Relaxed structures: C2/c Nb2O5(100) on F-43m AlP(110)

4 cells of Nb2O5(100) on 5 of AlP(110), with [001] along [001]; the film is strained by −0.8% and −1.5% in the plane and +0.9% along its normal. The learned potential PET-MAD placed the film on the substrate, for up to three pairs of terminations. DFT then relaxed up to 6 Å on each side of the interface, with the rest of the substrate held and the rest of the film rigid, and the same atoms of each slab alone.

The interface (50 Al, 48 Nb, 120 O and 50 P atoms), relaxed in r2SCAN+rVV10:
268
Lattice="0 5.4636 0 -19.3167 0 0 0 0 50.4" pbc="T T F"
P -15.458 1.223 6.759
P -11.595 1.223 6.759
P -7.732 1.223 6.759
P -3.868 1.223 6.759
P -0.005 1.223 6.759
Al -17.389 2.326 7.366
Al -13.526 2.326 7.366
Al -9.663 2.326 7.366
Al -5.799 2.326 7.366
Al -1.936 2.326 7.366
Al -15.454 0.003 8.781
Al -11.591 0.003 8.781
Al -7.728 0.003 8.781
Al -3.864 0.003 8.781
Al -0.001 0.003 8.781
P -17.387 4.099 8.876
P -13.524 4.099 8.876
P -9.66 4.099 8.876
P -5.797 4.099 8.876
P -1.934 4.099 8.876
P -15.453 1.342 10.774
P -11.59 1.342 10.774
P -7.727 1.342 10.774
P -3.863 1.342 10.774
P 0 1.342 10.774
Al -17.384 2.717 10.813
Al -13.52 2.717 10.813
Al -9.657 2.717 10.813
Al -5.794 2.717 10.813
Al -1.93 2.717 10.813
Al -15.453 0 12.721
Al -11.59 0 12.721
Al -7.727 0 12.721
Al -3.863 0 12.721
Al 0 0 12.721
P -17.385 4.098 12.721
P -13.522 4.098 12.721
P -9.658 4.098 12.721
P -5.795 4.098 12.721
P -1.932 4.098 12.721
P -15.453 1.366 14.653
P -11.59 1.366 14.653
P -7.727 1.366 14.653
P -3.863 1.366 14.653
P 0 1.366 14.653
Al -17.385 2.732 14.653
Al -13.522 2.732 14.653
Al -9.658 2.732 14.653
Al -5.795 2.732 14.653
Al -1.932 2.732 14.653
Al -15.453 0 16.584
Al -11.59 0 16.584
Al -7.727 0 16.584
Al -3.863 0 16.584
Al 0 0 16.584
P -17.385 4.098 16.584
P -13.522 4.098 16.584
P -9.658 4.098 16.584
P -5.795 4.098 16.584
P -1.932 4.098 16.584
P -15.453 1.366 18.516
P -11.59 1.366 18.516
P -7.727 1.366 18.516
P -3.863 1.366 18.516
P 0 1.366 18.516
Al -17.385 2.732 18.516
Al -13.522 2.732 18.516
Al -9.658 2.732 18.516
Al -5.795 2.732 18.516
Al -1.932 2.732 18.516
P -17.42 4.119 20.428
P -13.538 4.135 20.391
P -9.651 4.078 20.402
Al -15.503 5.448 20.407
Al -11.581 5.403 20.379
Al -7.701 5.435 20.447
Al -3.852 0.027 20.511
Al -0.012 0.062 20.51
P -5.777 4.074 20.481
P -1.924 4.099 20.504
P -15.453 1.443 22.246
Al -13.51 2.637 22.166
Al -9.732 2.575 22.202
P -11.665 1.259 22.309
P -7.778 1.324 22.39
Al -5.851 2.7 22.44
Al -17.304 2.886 22.436
P -3.864 1.401 22.492
P -19.222 1.473 22.46
Al -1.888 2.774 22.515
P -9.888 3.957 24.006
Al -15.233 0.137 24.12
P -13.556 3.966 24.077
Al -11.665 5.331 24.193
Al -8.061 5.32 24.225
P -6.046 4.101 24.303
P -17.061 4.246 24.315
Al -3.991 5.301 24.284
Al -19.13 5.419 24.27
P -1.842 4.197 24.384
O -13.96 3.237 25.573
O -8.793 0.341 25.84
O -14.595 0.513 25.801
O -11.764 0.421 25.916
O -4.376 0.284 25.994
O -19.112 0.4 26.018
O -3.917 2.921 26.199
O -18.687 3.04 26.187
O -8.752 2.853 26.513
Nb -13.016 1.692 26.584
Nb -10.03 4.071 26.593
O -11.584 3.016 26.717
Nb -5.359 3.942 26.87
Nb -0.816 4.046 26.942
Nb -15.458 4.275 26.857
O -16.232 2.552 27.038
Nb -17.908 1.551 27.06
Nb -3.287 1.375 27.196
O -6.316 2.329 27.189
Nb -7.825 1.223 27.303
O -1.697 2.468 27.342
O -6.874 5.081 27.331
O -2.191 5.313 27.295
O -16.844 5.36 27.278
O -13.325 1.716 28.404
O -9.821 4.637 28.44
O -14.539 4.449 28.503
O -4.707 4.423 28.648
O -19.304 4.481 28.636
O -8.802 1.625 28.832
O -4.053 1.65 28.841
O -18.508 1.74 28.774
O -6.487 0.859 29.935
O -16.13 0.88 29.966
O -11.32 0.879 30.027
O -1.665 0.877 29.996
O -16.691 3.621 29.979
O -11.852 3.61 29.964
O -7.017 3.603 29.973
O -2.197 3.617 30.004
Nb -12.824 2.103 30.33
Nb -15.126 4.86 30.336
Nb -10.313 4.851 30.304
Nb -5.465 4.87 30.341
Nb -0.644 4.881 30.372
Nb -17.621 2.148 30.468
Nb -7.98 2.149 30.496
Nb -3.145 2.158 30.487
O -18.457 0.302 31.23
O -13.646 0.297 31.199
O -8.803 0.285 31.223
O -3.985 0.297 31.249
O -19.176 3.048 31.233
O -14.346 3.019 31.162
O -4.697 3.045 31.241
O -9.528 3.068 31.198
O -16.761 2.022 32.32
O -11.932 2.022 32.32
O -7.103 2.022 32.32
O -2.274 2.022 32.32
O -16.034 4.754 32.315
O -11.204 4.754 32.315
O -6.375 4.754 32.315
O -1.546 4.754 32.315
Nb -17.564 0.173 33.144
Nb -12.735 0.173 33.144
Nb -7.906 0.173 33.144
Nb -3.077 0.173 33.144
Nb -15.229 2.903 33.141
Nb -10.4 2.903 33.141
Nb -5.571 2.903 33.141
Nb -0.742 2.903 33.141
O -19.127 1.406 33.529
O -14.298 1.406 33.529
O -9.469 1.406 33.529
O -4.639 1.406 33.529
O -18.495 4.137 33.525
O -13.666 4.137 33.525
O -8.837 4.137 33.525
O -4.008 4.137 33.525
O -16.902 0.613 34.879
O -12.073 0.613 34.879
O -7.243 0.613 34.879
O -2.414 0.613 34.879
O -15.892 3.351 34.875
O -11.063 3.351 34.875
O -6.234 3.351 34.875
O -1.405 3.351 34.875
O -18.491 2.564 36.227
O -13.662 2.564 36.227
O -8.833 2.564 36.227
O -4.004 2.564 36.227
O -19.133 5.296 36.226
O -14.303 5.296 36.226
O -9.474 5.296 36.226
O -4.645 5.296 36.226
Nb -17.567 1.06 36.613
Nb -12.738 1.06 36.613
Nb -7.909 1.06 36.613
Nb -3.08 1.06 36.613
Nb -15.226 3.792 36.608
Nb -10.397 3.792 36.608
Nb -5.568 3.792 36.608
Nb -0.739 3.792 36.608
O -16.035 1.946 37.436
O -11.206 1.946 37.436
O -6.376 1.946 37.436
O -1.547 1.946 37.436
O -16.761 4.671 37.435
O -11.932 4.671 37.435
O -7.103 4.671 37.435
O -2.273 4.671 37.435
O -18.448 0.924 38.534
O -13.619 0.924 38.534
O -8.79 0.924 38.534
O -3.961 0.924 38.534
O -19.176 3.656 38.539
O -14.347 3.656 38.539
O -9.518 3.656 38.539
O -4.688 3.656 38.539
Nb -15.148 1.794 39.354
Nb -10.319 1.794 39.354
Nb -5.49 1.794 39.354
Nb -0.66 1.794 39.354
Nb -17.643 4.524 39.355
Nb -12.814 4.524 39.355
Nb -7.985 4.524 39.355
Nb -3.155 4.524 39.355
O -16.097 0.318 39.754
O -11.268 0.318 39.754
O -6.439 0.318 39.754
O -1.609 0.318 39.754
O -16.697 3.049 39.758
O -11.868 3.049 39.758
O -7.039 3.049 39.758
O -2.21 3.049 39.758
O -19.309 2.245 41.091
O -14.48 2.245 41.091
O -9.651 2.245 41.091
O -4.822 2.245 41.091
O -18.315 4.979 41.091
O -13.486 4.979 41.091
O -8.657 4.979 41.091
O -3.828 4.979 41.091
O -16.574 1.203 42.891
O -11.745 1.203 42.891
O -6.915 1.203 42.891
O -2.086 1.203 42.891
Nb -15.065 2.349 42.877
Nb -10.236 2.349 42.877
Nb -5.406 2.349 42.877
Nb -0.577 2.349 42.877
O -16.211 3.936 42.888
O -11.382 3.936 42.888
O -6.553 3.936 42.888
O -1.724 3.936 42.888
Nb -17.742 5.077 42.88
Nb -12.913 5.077 42.88
Nb -8.084 5.077 42.88
Nb -3.255 5.077 42.88
O -18.971 0.872 43.702
O -14.141 0.872 43.702
O -9.312 0.872 43.702
O -4.483 0.872 43.702
O -18.642 3.602 43.703
O -13.813 3.602 43.703
O -8.984 3.602 43.703
O -4.155 3.602 43.703

The strained slab of C2/c Nb2O5(100) alone (48 Nb and 120 O atoms), relaxed in r2SCAN+rVV10:
168
Lattice="0 5.4636 0 -19.3167 0 0 0 0 32" pbc="T T F"
O -4.294 0.291 7.054
O -13.984 3.013 7.057
O -8.92 0.411 7.298
O -9.367 3.143 7.298
O -19.044 0.18 7.359
O -18.559 2.912 7.358
O -13.999 0.269 7.507
O -4.297 3.028 7.504
O -11.414 0.686 7.718
O -6.874 3.428 7.722
O -1.726 2.599 7.793
O -16.562 5.321 7.801
Nb -12.924 1.731 8.043
Nb -17.687 1.522 8.143
Nb -3.243 1.557 8.077
Nb -8.017 1.78 8.076
Nb -15.081 4.246 8.093
Nb -10.307 4.5 8.084
Nb -5.401 4.504 8.052
Nb -0.638 4.264 8.151
O -6.497 0.715 8.346
O -16.147 2.569 8.41
O -11.79 3.426 8.359
O -2.143 5.32 8.419
O -18.333 1.566 9.925
O -13.426 1.688 9.875
O -3.784 1.685 9.893
O -8.651 1.816 9.868
O -19.294 4.294 9.929
O -14.525 4.408 9.899
O -4.885 4.427 9.877
O -9.659 4.551 9.871
O -16.095 0.875 11.252
O -11.264 0.887 11.264
O -6.447 0.882 11.254
O -1.593 0.871 11.251
O -16.715 3.602 11.251
O -11.862 3.614 11.254
O -7.045 3.617 11.263
O -2.215 3.607 11.253
Nb -17.656 2.113 11.633
Nb -12.815 2.121 11.626
Nb -7.996 2.122 11.628
Nb -3.161 2.117 11.636
Nb -0.652 4.846 11.636
Nb -15.146 4.851 11.642
Nb -10.312 4.855 11.631
Nb -5.493 4.854 11.632
O -18.446 0.262 12.471
O -13.618 0.275 12.456
O -8.787 0.284 12.456
O -3.96 0.272 12.454
O -19.179 2.992 12.47
O -14.348 3.002 12.454
O -9.521 3.014 12.455
O -4.691 3.005 12.455
O -16.762 1.99 13.564
O -11.933 1.99 13.564
O -7.104 1.99 13.564
O -2.274 1.99 13.564
O -16.034 4.722 13.559
O -11.205 4.722 13.559
O -6.376 4.722 13.559
O -1.546 4.722 13.559
Nb -17.565 0.141 14.389
Nb -12.736 0.141 14.389
Nb -7.907 0.141 14.389
Nb -3.077 0.141 14.389
Nb -15.229 2.871 14.385
Nb -10.4 2.871 14.385
Nb -5.571 2.871 14.385
Nb -0.742 2.871 14.385
O -19.127 1.374 14.773
O -14.298 1.374 14.773
O -9.469 1.374 14.773
O -4.64 1.374 14.773
O -18.496 4.105 14.769
O -13.667 4.105 14.769
O -8.837 4.105 14.769
O -4.008 4.105 14.769
O -16.902 0.581 16.123
O -12.073 0.581 16.123
O -7.244 0.581 16.123
O -2.415 0.581 16.123
O -15.893 3.319 16.119
O -11.064 3.319 16.119
O -6.234 3.319 16.119
O -1.405 3.319 16.119
O -18.492 2.532 17.471
O -13.662 2.532 17.471
O -8.833 2.532 17.471
O -4.004 2.532 17.471
O -19.133 5.264 17.47
O -14.304 5.264 17.47
O -9.475 5.264 17.47
O -4.645 5.264 17.47
Nb -17.568 1.028 17.857
Nb -12.739 1.028 17.857
Nb -7.91 1.028 17.857
Nb -3.08 1.028 17.857
Nb -15.227 3.76 17.852
Nb -10.398 3.76 17.852
Nb -5.568 3.76 17.852
Nb -0.739 3.76 17.852
O -16.035 1.914 18.68
O -11.206 1.914 18.68
O -6.377 1.914 18.68
O -1.548 1.914 18.68
O -16.761 4.639 18.679
O -11.932 4.639 18.679
O -7.103 4.639 18.679
O -2.274 4.639 18.679
O -18.449 0.893 19.778
O -13.619 0.893 19.778
O -8.79 0.893 19.778
O -3.961 0.893 19.778
O -19.176 3.624 19.783
O -14.347 3.624 19.783
O -9.518 3.624 19.783
O -4.689 3.624 19.783
Nb -15.148 1.762 20.598
Nb -10.319 1.762 20.598
Nb -5.49 1.762 20.598
Nb -0.661 1.762 20.598
Nb -17.644 4.492 20.599
Nb -12.814 4.492 20.599
Nb -7.985 4.492 20.599
Nb -3.156 4.492 20.599
O -16.097 0.286 20.998
O -11.268 0.286 20.998
O -6.439 0.286 20.998
O -1.61 0.286 20.998
O -16.698 3.017 21.002
O -11.869 3.017 21.002
O -7.04 3.017 21.002
O -2.21 3.017 21.002
O -19.31 2.213 22.335
O -14.48 2.213 22.335
O -9.651 2.213 22.335
O -4.822 2.213 22.335
O -18.316 4.947 22.335
O -13.487 4.947 22.335
O -8.658 4.947 22.335
O -3.828 4.947 22.335
O -16.574 1.171 24.135
O -11.745 1.171 24.135
O -6.916 1.171 24.135
O -2.087 1.171 24.135
Nb -15.065 2.317 24.121
Nb -10.236 2.317 24.121
Nb -5.407 2.317 24.121
Nb -0.578 2.317 24.121
O -16.212 3.904 24.132
O -11.382 3.904 24.132
O -6.553 3.904 24.132
O -1.724 3.904 24.132
Nb -17.743 5.045 24.125
Nb -12.914 5.045 24.125
Nb -8.084 5.045 24.125
Nb -3.255 5.045 24.125
O -18.971 0.84 24.946
O -14.142 0.84 24.946
O -9.313 0.84 24.946
O -4.484 0.84 24.946
O -18.643 3.57 24.947
O -13.813 3.57 24.947
O -8.984 3.57 24.947
O -4.155 3.57 24.947
